Relaxed structures: Fd-3m LaRu2(100) on I4/mcm TiSb2(101)

3 cells of LaRu2(100) on 3 of TiSb2(101), with [011] along [1-1-1]; the film is strained by +4.0% and −3.3% in the plane and +0.0% along its normal. The learned potential PET-MAD placed the film on the substrate, for up to three pairs of terminations. DFT then relaxed up to 6 Å on each side of the interface, with the rest of the substrate held and the rest of the film rigid, and the same atoms of each slab alone.

The interface (21 La, 42 Ru, 36 Sb and 18 Ti atoms), relaxed in r2SCAN+rVV10:
117
Lattice="5.5371 0 0 -1.0048 15.981 0 0 0 40.32" pbc="T T F"
Sb 4.088 0.305 7.42
Sb 0.062 5.632 7.42
Sb 1.573 10.959 7.42
Ti 1.242 0.821 7.915
Ti 2.753 6.148 7.915
Ti 4.264 11.475 7.915
Sb 2.61 3.372 8.066
Sb 4.12 8.699 8.066
Sb 0.094 14.026 8.066
Sb 5.256 2.782 9.371
Sb 1.23 8.109 9.371
Sb 2.741 13.436 9.371
Ti 1.281 5.175 10.028
Ti 2.791 10.502 10.028
Ti 4.302 15.829 10.028
Sb 2.536 0.601 10.425
Sb 4.047 5.928 10.425
Sb 0.02 11.255 10.425
Sb 2.527 3.174 11.724
Sb 4.038 8.501 11.724
Sb 0.012 13.828 11.724
Ti -0.246 3.985 12.141
Ti 1.264 9.312 12.141
Ti 2.775 14.639 12.141
Sb 5.322 1.109 12.586
Sb 1.296 6.436 12.586
Sb 2.807 11.763 12.586
Sb 2.231 0.415 13.914
Sb 3.742 5.742 13.914
Sb -0.284 11.069 13.914
Ti 3.774 2.87 14.303
Ti 1.263 13.486 14.295
Ti -0.238 8.211 14.371
Sb 1.013 3.687 14.753
Sb 2.546 9.029 14.783
Sb 3.994 14.342 14.785
Sb 5.037 0.957 16.083
Sb 1.067 6.259 16.107
Sb 2.534 11.584 16.166
Ti 2.311 1.661 16.519
Ti 3.846 6.994 16.549
Ti -0.192 12.45 16.538
Sb 1.331 14.793 16.812
Sb 3.786 4.047 16.998
Sb -0.181 9.472 17.097
Sb 0.862 3.548 18.111
Sb 2.431 8.776 18.346
Sb 3.719 14.267 18.377
Ti 2.274 5.938 18.808
Ti 3.786 11.393 18.76
Ti 4.786 1.233 18.969
Sb 2.023 0.985 19.328
Sb 4.974 6.413 19.358
Sb 0.862 11.871 19.565
Ru 2.734 10.221 20.586
Ru 2.979 12.985 20.632
Ru 2.935 15.685 20.677
Ru 3.605 2.476 20.84
Ru 3.31 4.898 20.825
Ru 2.966 7.576 20.781
La 0.103 9.064 21.124
La 0.66 3.781 21.338
La 0.13 14.524 21.315
Ru 1.198 11.739 22.348
Ru 4.212 11.743 22.287
Ru 2.105 1.047 22.417
Ru 5.11 1.136 22.475
Ru 1.728 6.361 22.49
Ru 4.755 6.499 22.498
La 2.918 9.099 23.451
La 2.803 14.35 23.469
La 3.374 3.717 23.613
Ru 0.187 7.855 24.335
Ru 0.165 10.343 24.295
Ru 0.07 13.018 24.333
Ru 0.708 2.373 24.406
Ru -0.056 15.58 24.388
Ru 0.431 5.01 24.455
La 3.576 0.998 25.333
La 3.103 6.417 25.346
La 2.891 11.704 25.33
Ru 1.917 3.695 26.299
Ru 4.731 3.692 26.35
Ru 1.583 9.022 26.299
Ru 4.396 9.019 26.35
Ru 1.248 14.349 26.299
Ru 4.061 14.346 26.35
La 0.758 1.051 27.312
La 0.424 6.378 27.312
La 0.089 11.705 27.312
Ru 3.457 2.313 28.223
Ru 3.243 5.002 28.156
Ru 3.122 7.64 28.223
Ru 2.908 10.329 28.156
Ru 2.787 12.967 28.223
Ru 2.573 15.656 28.156
La 0.581 3.706 29.147
La 0.246 9.033 29.147
La -0.089 14.36 29.147
Ru 2.165 1.019 30.245
Ru 4.825 1.042 30.206
Ru 1.83 6.346 30.245
Ru 4.49 6.369 30.206
Ru 1.495 11.673 30.245
Ru 4.155 11.696 30.206
La 3.348 3.71 31.028
La 3.013 9.037 31.028
La 2.678 14.364 31.028
Ru 0.593 2.435 31.895
Ru 0.545 4.907 31.921
Ru 0.258 7.762 31.895
Ru 0.21 10.233 31.921
Ru -0.077 13.089 31.895
Ru -0.125 15.56 31.921
La 3.517 1.04 32.934
La 3.182 6.367 32.934
La 2.847 11.694 32.934

The strained slab of Fd-3m LaRu2(100) alone (21 La and 42 Ru atoms), relaxed in r2SCAN+rVV10:
63
Lattice="5.5371 0 0 -1.0048 15.981 0 0 0 25.6" pbc="T T F"
La 0.622 3.801 6.698
La 0.287 9.128 6.698
La -0.048 14.455 6.698
Ru 3.465 2.34 6.817
Ru 3.313 4.889 6.792
Ru 3.13 7.667 6.817
Ru 2.978 10.216 6.792
Ru 2.795 12.994 6.817
Ru 2.643 15.543 6.792
Ru 1.96 1.001 8.21
Ru 5.124 1.141 8.222
Ru 1.625 6.328 8.21
Ru 4.789 6.468 8.222
Ru 1.29 11.655 8.21
Ru 4.454 11.795 8.222
La 3.374 3.731 9.305
La 3.039 9.058 9.305
La 2.704 14.385 9.305
Ru 0.625 2.499 10.133
Ru 0.29 7.826 10.133
Ru -0.044 13.153 10.133
Ru 0.57 4.94 10.152
Ru 0.235 10.267 10.152
Ru -0.1 15.594 10.152
La 3.544 1.078 11.179
La 3.209 6.405 11.179
La 2.874 11.732 11.179
Ru 1.96 3.746 12.142
Ru 1.625 9.073 12.142
Ru 1.29 14.4 12.142
Ru 4.773 3.743 12.193
Ru 4.438 9.07 12.193
Ru 4.103 14.397 12.193
La 0.801 1.102 13.156
La 0.466 6.429 13.156
La 0.131 11.756 13.156
Ru 3.285 5.053 13.999
Ru 2.95 10.38 13.999
Ru 2.615 15.707 13.999
Ru 3.5 2.364 14.066
Ru 3.165 7.691 14.066
Ru 2.83 13.018 14.066
La 0.624 3.757 14.99
La 0.289 9.084 14.99
La -0.046 14.411 14.99
Ru 4.868 1.093 16.049
Ru 4.533 6.42 16.049
Ru 4.198 11.747 16.049
Ru 2.207 1.07 16.088
Ru 1.872 6.397 16.088
Ru 1.537 11.724 16.088
La 3.39 3.761 16.872
La 3.055 9.088 16.872
La 2.72 14.415 16.872
Ru 0.635 2.486 17.738
Ru 0.3 7.813 17.738
Ru -0.035 13.14 17.738
Ru 0.587 4.957 17.764
Ru 0.252 10.284 17.764
Ru -0.083 15.611 17.764
La 3.559 1.091 18.777
La 3.224 6.418 18.777
La 2.889 11.745 18.777

The interface (21 La, 42 Ru, 36 Sb and 18 Ti atoms), relaxed in r2SCAN+rVV10:
117
Lattice="5.5371 0 0 -1.0048 15.981 0 0 0 40.32" pbc="T T F"
Sb 4.088 0.305 7.101
Sb 0.062 5.632 7.101
Sb 1.573 10.959 7.101
Ti 1.242 0.821 7.596
Ti 2.753 6.148 7.596
Ti 4.264 11.475 7.596
Sb 2.61 3.372 7.747
Sb 4.12 8.699 7.747
Sb 0.094 14.026 7.747
Sb 5.256 2.782 9.052
Sb 1.23 8.109 9.052
Sb 2.741 13.436 9.052
Ti 1.281 5.175 9.709
Ti 2.791 10.502 9.709
Ti 4.302 15.829 9.709
Sb 2.536 0.601 10.106
Sb 4.047 5.928 10.106
Sb 0.02 11.255 10.106
Sb 2.527 3.174 11.404
Sb 4.038 8.501 11.404
Sb 0.012 13.828 11.404
Ti -0.246 3.985 11.822
Ti 1.264 9.312 11.822
Ti 2.775 14.639 11.822
Sb 5.322 1.109 12.267
Sb 1.296 6.436 12.267
Sb 2.807 11.763 12.267
Sb 2.231 0.415 13.595
Sb 3.742 5.742 13.595
Sb -0.284 11.069 13.595
Ti -0.229 8.196 14.025
Ti 1.274 13.517 13.999
Ti 3.783 2.881 14.072
Sb 2.541 9.003 14.429
Sb 4.048 14.345 14.436
Sb 1.016 3.676 14.48
Sb 0.982 6.23 15.737
Sb 2.506 11.565 15.728
Sb 5.054 0.924 15.79
Ti 3.816 6.997 16.142
Ti -0.199 12.36 16.13
Ti 2.294 1.689 16.232
Sb 1.3 14.787 16.655
Sb -0.126 9.407 16.774
Sb 3.814 4.167 16.939
Sb 3.777 14.018 17.913
Sb 2.526 8.731 17.971
Ti 3.717 11.245 18.185
Sb 0.913 3.296 18.325
Ti 1.964 5.901 18.338
Ti 0.73 0.564 18.429
Sb 3.501 1.247 18.884
Sb 0.287 12.014 19.762
Sb -0.058 6.94 19.9
Ru 2.881 12.376 19.995
Ru 2.789 7.057 20.077
La 4.082 4.096 20.548
Ru 1.611 1.459 20.682
La 3.536 14.864 20.986
La 3.935 9.592 21.065
Ru 1.319 5.745 21.997
Ru 1.238 8.275 21.968
Ru 1.175 10.761 21.988
Ru 1.376 3.373 22.077
Ru 0.939 13.2 22.141
Ru 0.691 15.619 22.18
La 4.309 1.52 22.951
La 4.085 6.787 23.052
La 3.821 12.093 23.104
Ru -0.113 4.036 23.907
Ru 2.867 4.129 23.884
Ru -0.158 9.41 24.027
Ru 2.485 9.415 24.007
Ru -0.675 14.791 23.976
Ru 2.283 14.877 23.983
La 1.574 1.461 24.945
La 1.284 6.7 24.965
La 0.971 12.094 25.008
Ru 4.293 2.835 25.863
Ru 3.958 8.162 25.863
Ru 3.623 13.489 25.863
Ru 4.457 0.108 25.953
Ru 4.122 5.435 25.953
Ru 3.787 10.762 25.953
La 1.432 4.059 26.892
La 1.097 9.386 26.892
La 0.762 14.713 26.892
Ru 0.23 1.419 27.836
Ru 3.044 1.416 27.786
Ru -0.105 6.746 27.836
Ru 2.709 6.743 27.786
Ru -0.439 12.073 27.836
Ru 2.374 12.07 27.786
La 4.204 4.097 28.784
La 3.869 9.424 28.784
La 3.534 14.751 28.784
Ru 1.54 2.613 29.731
Ru 1.205 7.94 29.731
Ru 0.87 13.267 29.731
Ru 1.703 0.16 29.756
Ru 1.368 5.487 29.756
Ru 1.033 10.814 29.756
La 4.391 1.47 30.819
La 4.056 6.798 30.819
La 3.721 12.124 30.819
Ru 2.656 4.02 31.635
Ru 0.226 4.119 31.607
Ru 2.321 9.347 31.635
Ru -0.109 9.446 31.607
Ru 1.986 14.674 31.635
Ru -0.444 14.773 31.607
La 1.634 1.394 32.875
La 1.299 6.721 32.875
La 0.965 12.048 32.875
Ru 4.188 5.001 33.124
Ru 3.853 10.328 33.124
Ru 3.518 15.655 33.124

The strained slab of Fd-3m LaRu2(100) alone (21 La and 42 Ru atoms), relaxed in r2SCAN+rVV10:
63
Lattice="5.5371 0 0 -1.0048 15.981 0 0 0 25.6" pbc="T T F"
Ru 0.695 1.511 6.503
Ru 2.466 6.902 6.492
Ru 2.1 12.178 6.452
La 4.262 9.577 6.812
La 3.681 14.746 6.775
La 4.3 4.178 6.877
Ru 1.53 5.398 7.999
Ru 1.15 10.707 7.981
Ru 1.117 13.63 8.042
Ru 1.549 3.01 8.056
Ru 1.582 8.339 8.122
Ru 0.595 15.972 8.062
La 4.323 1.477 8.922
La 4.344 6.798 8.944
La 3.925 12.121 8.956
Ru 0.092 4.05 9.915
Ru 3.021 4.195 9.89
Ru -0.157 9.419 9.891
Ru 2.814 9.453 9.889
Ru -0.62 14.804 9.885
Ru 2.372 14.792 9.868
La 1.699 1.444 10.936
La 1.456 6.749 10.93
La 1.089 12.093 10.912
Ru 4.427 2.856 11.818
Ru 4.092 8.182 11.818
Ru 3.757 13.509 11.818
Ru 4.591 0.129 11.908
Ru 4.256 5.456 11.908
Ru 3.921 10.783 11.908
La 1.566 4.08 12.847
La 1.231 9.407 12.847
La 0.896 14.734 12.847
Ru 3.178 1.437 13.741
Ru 2.843 6.764 13.741
Ru 2.508 12.091 13.741
Ru 0.364 1.44 13.791
Ru 0.029 6.767 13.791
Ru -0.305 12.094 13.791
La 4.338 4.118 14.739
La 4.003 9.445 14.739
La 3.668 14.772 14.739
Ru 1.837 0.181 15.711
Ru 1.674 2.634 15.686
Ru 1.502 5.508 15.711
Ru 1.339 7.961 15.686
Ru 1.167 10.835 15.711
Ru 1.004 13.288 15.686
La 4.525 1.491 16.774
La 4.19 6.818 16.774
La 3.855 12.145 16.774
Ru 2.79 4.04 17.59
Ru 0.36 4.14 17.562
Ru 2.455 9.367 17.59
Ru 0.025 9.467 17.562
Ru 2.12 14.694 17.59
Ru -0.31 14.794 17.562
La 1.768 1.415 18.83
La 1.433 6.742 18.83
La 1.099 12.069 18.83
Ru 4.322 5.022 19.079
Ru 3.987 10.349 19.079
Ru 3.652 15.676 19.079

The interface (21 La, 42 Ru, 36 Sb and 18 Ti atoms), relaxed in r2SCAN+rVV10:
117
Lattice="5.5371 0 0 -1.0048 15.981 0 0 0 38.4" pbc="T T F"
Sb 4.088 0.305 6.733
Sb 0.062 5.632 6.733
Sb 1.573 10.959 6.733
Ti 1.242 0.821 7.229
Ti 2.753 6.148 7.229
Ti 4.264 11.475 7.229
Sb 2.61 3.372 7.38
Sb 4.12 8.699 7.38
Sb 0.094 14.026 7.38
Sb 5.256 2.782 8.684
Sb 1.23 8.109 8.684
Sb 2.741 13.436 8.684
Ti 1.281 5.175 9.341
Ti 2.791 10.502 9.341
Ti 4.302 15.829 9.341
Sb 2.536 0.601 9.738
Sb 4.047 5.928 9.738
Sb 0.02 11.255 9.738
Sb 2.527 3.174 11.037
Sb 4.038 8.501 11.037
Sb 0.012 13.828 11.037
Ti -0.246 3.985 11.454
Ti 1.264 9.312 11.454
Ti 2.775 14.639 11.454
Sb 5.322 1.109 11.899
Sb 1.296 6.436 11.899
Sb 2.807 11.763 11.899
Sb 2.231 0.415 13.227
Sb 3.742 5.742 13.227
Sb -0.284 11.069 13.227
Ti -0.248 8.174 13.577
Ti 3.775 2.86 13.691
Ti 1.262 13.534 13.7
Sb 2.517 9.036 14.024
Sb 1.002 3.648 14.086
Sb 4.048 14.328 14.155
Sb 0.996 6.229 15.313
Sb 5.062 0.903 15.511
Sb 2.559 11.615 15.475
Ti 3.802 7.033 15.735
Ti 2.303 1.737 15.886
Ti -0.198 12.324 15.966
Sb -0.227 9.469 16.096
Sb 3.717 4.194 16.4
Sb 1.387 14.837 16.415
Sb 2.288 8.796 17.212
Sb 0.63 3.524 17.821
Ti 1.947 6.07 17.919
Sb 4.019 13.992 17.899
Ti 0.84 0.718 18.191
Ti 3.369 11.193 18.358
Sb 3.595 1.273 18.607
Sb 4.65 6.919 18.557
Sb 0.542 11.495 18.733
La 1.499 14.335 19.793
La 3.326 4.183 19.955
Ru 0.535 5.211 19.987
Ru 4.242 15.635 20.087
La 1.641 8.765 20.198
Ru -0.061 2.535 20.299
Ru 4.324 10.389 20.523
Ru 4.376 12.966 20.541
Ru 4.753 7.687 21.012
La 2.263 1.122 21.53
La 1.73 11.77 21.761
La 2.221 6.365 22.054
Ru 0.91 3.629 22.438
Ru 3.033 14.375 22.435
Ru 0.065 14.436 22.472
Ru 3.863 3.544 22.577
Ru 3.371 9.124 22.694
Ru 0.455 9.117 22.797
La 5.058 0.969 23.449
La 4.966 6.209 23.614
La 4.514 11.754 23.582
Ru 2.208 2.381 24.4
Ru 1.673 13.188 24.45
Ru 1.421 15.672 24.427
Ru 2.254 4.894 24.582
Ru 1.995 7.755 24.551
Ru 1.848 10.413 24.563
La 5.005 3.652 25.454
La 4.67 8.979 25.454
La 4.335 14.306 25.454
Ru 1.079 1.008 26.348
Ru 0.744 6.335 26.348
Ru 0.41 11.662 26.348
Ru 3.803 1.012 26.398
Ru 3.468 6.339 26.398
Ru 3.134 11.666 26.398
La 2.25 3.677 27.387
La 1.915 9.004 27.387
La 1.58 14.331 27.387
Ru 4.935 5.142 28.328
Ru 4.6 10.469 28.328
Ru 4.265 15.796 28.328
Ru 5.131 2.278 28.366
Ru 4.796 7.605 28.366
Ru 4.461 12.932 28.366
La 2.436 1.029 29.212
La 2.101 6.356 29.212
La 1.766 11.683 29.212
Ru 0.72 3.666 30.302
Ru 3.842 3.716 30.278
Ru 0.385 8.993 30.302
Ru 3.508 9.043 30.278
Ru 0.05 14.32 30.302
Ru 3.173 14.37 30.278
La 5.202 0.998 31.702
Ru 2.37 2.345 31.706
Ru 2.181 5.135 31.7
La 4.868 6.325 31.702
Ru 2.036 7.671 31.706
Ru 1.846 10.462 31.7
La 4.533 11.652 31.702
Ru 1.701 12.998 31.706
Ru 1.511 15.789 31.7

The strained slab of Fd-3m LaRu2(100) alone (21 La and 42 Ru atoms), relaxed in r2SCAN+rVV10:
63
Lattice="5.5371 0 0 -1.0048 15.981 0 0 0 25.6" pbc="T T F"
La 3.075 8.855 6.552
La 3.403 3.531 6.702
La 0.346 14.373 6.725
Ru 4.928 7.676 7.88
Ru 5.33 2.191 8.036
Ru 4.854 5.094 7.952
Ru 4.602 10.384 7.957
Ru 4.195 12.934 7.971
Ru 3.876 15.718 8.03
La 1.654 11.509 8.649
La 2.028 6.272 8.689
La 2.345 0.972 8.893
Ru 0.912 3.761 9.644
Ru 3.586 3.51 9.747
Ru 0.712 8.929 9.666
Ru 3.252 8.868 9.677
Ru 2.619 14.152 9.67
Ru 0.05 14.282 9.703
La 4.676 6.314 10.721
La 4.446 11.57 10.717
La 5.126 0.943 10.785
Ru 1.987 4.923 11.593
Ru 1.754 10.302 11.637
Ru 1.593 12.934 11.589
Ru 2.269 2.365 11.732
Ru 1.806 7.631 11.675
Ru 1.449 15.588 11.724
La 4.916 3.637 12.618
La 4.581 8.964 12.618
La 4.247 14.291 12.618
Ru 0.991 0.993 13.512
Ru 0.656 6.32 13.512
Ru 0.321 11.647 13.512
Ru 3.715 0.997 13.562
Ru 3.38 6.324 13.562
Ru 3.045 11.651 13.562
La 2.162 3.662 14.551
La 1.827 8.989 14.551
La 1.492 14.316 14.551
Ru 5.043 2.263 15.529
Ru 4.846 5.127 15.492
Ru 4.708 7.59 15.529
Ru 4.511 10.454 15.492
Ru 4.373 12.917 15.529
Ru 4.176 15.781 15.492
La 2.348 1.014 16.376
La 2.013 6.341 16.376
La 1.678 11.668 16.376
Ru 3.754 3.7 17.442
Ru 3.419 9.027 17.442
Ru 3.084 14.354 17.442
Ru 0.632 3.651 17.466
Ru 0.297 8.978 17.466
Ru -0.038 14.305 17.466
La 5.114 0.983 18.866
Ru 2.282 2.329 18.87
Ru 2.093 5.12 18.863
La 4.779 6.31 18.866
Ru 1.947 7.657 18.87
Ru 1.758 10.447 18.863
La 4.444 11.637 18.866
Ru 1.612 12.983 18.87
Ru 1.423 15.774 18.863
